Relaxed structures: In0.75Ga0.25As/In0.25Al0.75As0.5625Sb0.4375 on In0.25Al0.75As(001)

Each layer is strained to the substrate's lattice, and an alloy is one quasirandom cell.

Bulk In0.25Al0.75As0.5625Sb0.4375, strained in its (001) plane (12 Al, 9 As, 4 In and 7 Sb atoms), relaxed in r2SCAN+rVV10:
32
Lattice="8.1614 0 0 0 8.1614 0 0 0 12.341" pbc="T T T"
In 4.2 0.109 0.734
Al 4.13 4.005 0.836
In 8.028 8.146 0.863
Al 8.134 4.082 0.955
As 2.075 4.119 2.252
As 6.103 4.044 2.353
Sb 2.08 8.093 2.448
As 6.065 0.033 2.55
Al 6.043 6.074 3.779
Al 6.117 2.084 3.882
Al 2.149 5.945 3.894
In 2.007 2.166 4.014
As 4.142 5.978 5.306
As 4.214 2.152 5.39
Sb 8.131 6.099 5.396
As 7.992 2.066 5.472
Al 4.212 4.084 6.848
In 4.157 8.13 6.822
Al 8.037 0.103 6.942
Al 8.024 3.987 6.958
Sb 2.074 4.043 8.377
As 6.08 4.061 8.418
As 6.161 0.036 8.519
Sb 1.979 0.053 8.512
Al 6.128 6.089 9.797
Al 6.045 2.097 9.919
Al 2.022 6.083 10.003
Al 2.171 2.1 10.133
As 4.171 2.185 11.518
Sb 8.126 2.15 11.54
Sb 4.147 6.03 11.499
Sb 8.083 5.996 11.524

A superlattice of the two layers (17 Al, 39 As, 5 Ga, 26 In and 9 Sb atoms), relaxed in r2SCAN:
96
Lattice="8.1614 0 0 0 8.1614 0 0 0 37.0874" pbc="T T T"
In 4.083 8.121 0.609
In 8.159 0.035 0.739
Ga 4.122 4.086 0.713
In 8.129 4.057 0.848
As 2.186 4.084 2.224
As 5.977 4.093 2.287
As 6.072 8.141 2.28
As 2.09 8.151 2.278
In 6.031 2.03 3.864
In 2.139 2.051 3.855
In 2.118 6.104 3.892
In 6.053 6.123 3.9
As 0.004 2.045 5.328
As 8.158 6.115 5.396
As 4.084 2.037 5.597
As 4.098 6.125 5.628
Ga 4.095 0.018 7.002
In 8.136 0.028 6.963
Ga 4.099 4.064 6.998
In 8.134 4.052 6.958
As 2.134 0.001 8.426
As 2.126 4.079 8.414
As 6.015 0.096 8.52
As 6.028 3.99 8.509
In 2.089 2.045 10.017
Ga 6.052 2.052 10.016
In 2.107 6.115 10.017
In 6.063 6.117 10.023
As 8.058 2.019 11.425
As 0.008 6.153 11.526
As 4.165 2.11 11.598
As 4.082 6.048 11.706
In 0.001 4.059 13.038
In 8.139 0.033 13.126
Ga 4.09 4.051 13.098
In 4.101 0.028 13.188
As 6.045 4.068 14.544
As 2.125 4.051 14.558
As 2.022 0.02 14.747
As 6.14 0.014 14.787
In 6.103 6.029 16.237
In 2.046 2.102 16.293
In 6.124 2.136 16.275
In 2.062 6.055 16.251
As 8.145 5.975 17.838
As 4.096 2.188 17.89
As 8.155 2.176 17.9
As 4.1 6.003 17.885
In 4.171 0.023 19.302
In 8.071 8.135 19.296
Al 4.095 4.09 19.412
Al 8.153 4.102 19.4
As 6.131 4.071 20.838
As 2.038 4.152 20.791
As 6.117 0.021 21.021
Sb 2.044 8.082 20.992
Al 6.074 6.081 22.284
Al 6.128 2.089 22.351
Al 2.123 5.95 22.443
In 2.005 2.18 22.519
As 4.154 5.981 23.798
As 4.227 2.151 23.872
Sb 8.122 6.104 23.941
As 7.985 2.069 23.968
Al 4.218 4.081 25.339
In 4.159 8.132 25.317
Al 8.035 0.118 25.451
Al 8.021 3.977 25.468
Sb 2.076 4.041 26.876
As 6.08 4.056 26.919
As 6.161 0.038 27.017
Sb 1.98 0.056 27.012
Al 6.134 6.089 28.29
Al 6.055 2.092 28.415
Al 2.011 6.084 28.504
Al 2.167 2.099 28.634
As 4.179 2.182 29.993
Sb 4.149 6.031 29.977
Sb 8.074 6.001 30.034
Sb 8.124 2.135 30.053
In 4.209 0.113 31.549
Al 4.14 3.998 31.64
In 8.006 8.139 31.745
Al 8.119 4.077 31.797
As 2.095 4.101 33.037
As 6.076 4.034 33.197
Sb 2.103 8.09 33.269
As 6.024 0.038 33.425
Al 5.994 6.057 34.633
Al 2.21 5.917 34.669
Al 6.088 2.097 34.769
In 2.035 2.174 34.821
Sb 0.016 6.069 36.077
As 8.029 2.094 36.247
As 4.111 5.956 36.201
As 4.177 2.166 36.303
